Relaxed surfaces of BaBeF4SiO2 (P21)

Miller indices refer to the conventional cell with roughly a = 8.9 Å, b = 5.2 Å, c = 21.9 Å, beta = 90.6°. A slab's termination, or an adsorbate's site, needn't be the most stable one. Unless it was free, the lattice is the bulk crystal's, which may come from another functional.

A (001) slab (8 Ba, 8 Be, 32 F, 16 O and 8 Si atoms), relaxed in r2SCAN with the first 32 atoms held:
72
Lattice="5.2359 0 0 0 8.9673 0 0 0 35.5404" pbc="T T F"
F 3.559 2.673 14.357
F 3.283 5.261 14.711
Ba 1.203 1.64 15.222
F 5.195 8.246 15.231
Be 3.662 3.902 15.276
F 2.632 8.392 15.279
F 5.09 3.908 15.925
Be 3.936 8.454 16.094
F 2.617 3.649 16.438
Ba 1.374 6.204 16.358
F 4.042 0.904 16.732
F 3.892 7.302 17.146
F 1.307 1.606 17.815
F 1.278 8.015 18.37
Ba 3.962 2.809 18.62
F 0.12 5.183 18.643
F 2.607 5.208 18.806
Be 1.324 0.494 18.886
Be 1.314 4.973 19.625
F 2.6 0.699 19.741
F 0.101 0.729 19.813
Ba 3.993 7.289 19.865
F 1.263 3.523 20.132
F 1.228 6.067 20.707
F 3.846 2.9 21.29
F 3.881 5.444 21.865
Ba 1.375 1.678 22.132
F 2.719 8.239 22.184
F 5.218 8.268 22.256
Be 3.932 3.995 22.372
Be 3.942 8.473 23.111
F 5.225 3.76 23.191
O 3.974 0.263 7.931
O 0.374 2.312 7.881
O 2.009 4.362 7.946
O 2.994 6.793 7.934
O 1.359 8.84 7.918
O 4.623 4.749 7.953
Si 0.161 0.819 8.437
Si 0.589 3.801 8.455
Si 3.206 5.299 8.492
Si 2.773 8.293 8.466
O 0.176 0.84 10.053
O 0.585 3.751 10.067
O 3.198 5.305 10.101
O 2.76 8.306 10.077
Si 0.162 0.82 11.656
Si 0.596 3.807 11.672
Si 3.21 5.304 11.725
Si 2.78 8.301 11.691
O 3.979 0.29 12.191
O 1.998 4.363 12.216
O 4.641 4.743 12.2
O 2.995 6.811 12.231
O 1.363 8.869 12.228
O 0.425 2.302 12.251
F 2.737 3.784 23.353
Ba 1.336 6.152 23.374
F 3.896 0.954 23.625
F 3.933 7.364 24.185
F 1.282 1.669 24.847
F 1.459 8.062 25.243
Ba 3.977 2.762 25.643
F 5.206 5.347 25.57
Be 1.305 0.507 25.886
F 2.444 5.061 26.046
F 5.206 0.537 26.648
Be 1.023 5.067 26.721
F 2.537 0.717 26.79
Ba 3.762 7.319 26.763
F 0.641 3.71 27.269
F 0.954 6.3 27.65

A (001) slab (8 Ba, 8 Be, 32 F, 16 O and 8 Si atoms), relaxed in r2SCAN:
72
Lattice="5.2359 0 0 0 8.9673 0 0 0 37.0399" pbc="T T F"
F 3.56 2.801 8.099
F 3.254 5.388 8.357
F 5.21 8.492 8.89
F 2.652 8.6 8.92
Ba 1.264 1.836 9.049
Be 3.718 4.076 8.954
F 5.207 4.128 9.441
Be 3.941 8.633 9.745
Ba 1.365 6.393 9.897
F 2.791 3.852 10.227
F 4.021 1.024 10.505
F 3.896 7.398 10.713
F 1.288 1.889 11.652
F 1.344 8.265 11.897
F 0.208 5.417 12.121
Ba 3.984 2.91 12.461
Be 1.332 0.668 12.639
F 2.636 5.193 12.909
Ba 3.955 7.474 13.332
Be 1.144 5.207 13.381
F 0.074 0.747 13.512
F 2.627 0.798 13.453
F 0.725 3.863 13.957
F 0.944 6.448 14.264
O 0.413 2.307 16.333
O 4.021 0.245 16.365
O 2.084 4.364 16.411
O 4.672 4.762 16.4
O 3.085 6.81 16.357
O 1.403 8.825 16.39
Si 0.205 0.818 16.88
Si 0.646 3.806 16.865
Si 3.266 5.311 16.949
Si 2.818 8.295 16.938
O 0.199 0.831 18.498
O 0.633 3.76 18.487
O 2.817 8.296 18.542
O 3.251 5.367 18.553
Si 0.2 0.832 20.102
Si 0.648 3.816 20.09
Si 3.264 5.322 20.175
Si 2.823 8.309 20.16
O 4.021 0.302 20.65
O 2.054 4.365 20.64
O 4.702 4.763 20.629
O 0.467 2.317 20.683
O 3.031 6.82 20.707
O 1.403 8.882 20.675
F 3.562 2.679 22.775
F 3.342 5.265 23.082
F 2.692 8.38 23.528
F 0.009 8.329 23.587
Ba 1.337 1.653 23.708
Be 3.762 3.92 23.659
F 0.019 3.934 24.131
Be 3.95 8.459 24.401
Ba 1.366 6.217 24.579
F 2.826 3.71 24.919
F 3.962 0.863 25.142
F 3.906 7.239 25.388
F 1.278 1.729 26.327
F 1.403 8.103 26.535
F 0.173 5.275 26.813
Ba 3.983 2.734 27.143
Be 1.323 0.494 27.295
F 2.589 4.999 27.599
Ba 3.882 7.291 27.991
F 0.034 0.527 28.12
Be 1.1 5.051 28.086
F 2.593 0.635 28.15
F 0.636 3.74 28.683
F 0.942 6.327 28.941
